Relaxed surfaces of OF2 (Aea2)

Miller indices refer to the conventional cell with roughly a = 5.5 Å, b = 5.4 Å, c = 5.5 Å. A slab's termination, or an adsorbate's site, needn't be the most stable one. Unless it was free, the lattice is the bulk crystal's, which may come from another functional.

A (011) slab (16 F and 8 O atoms), relaxed in r2SCAN+rVV10 with the first 9 atoms held:
24
Lattice="3.9593 0 0 0 5.3708 0 0 0 27.7715" pbc="T T F"
F 1.87 0.586 11.533
O 0.597 0 11.586
F 2.74 3.271 12.275
F 0.202 2.099 13.488
O 2.888 2.685 13.541
F 1.072 4.785 14.23
F 2.493 0.586 15.443
O 1.219 0 15.496
F 3.363 3.271 16.185
F 0.127 4.506 6.531
O 0.061 0.061 7.579
F 1.334 0.656 7.577
F 2.121 3.358 8.396
F 3.515 2.089 9.54
O 2.245 2.688 9.617
F 0.436 4.81 10.314
F 0.858 2.12 17.379
O 3.517 2.651 17.43
F 1.742 4.825 18.204
F 3.144 0.64 19.425
O 1.857 0.076 19.452
F 0.064 3.273 20.016
F 1.557 2.335 21.34
O 0.263 2.883 21.345
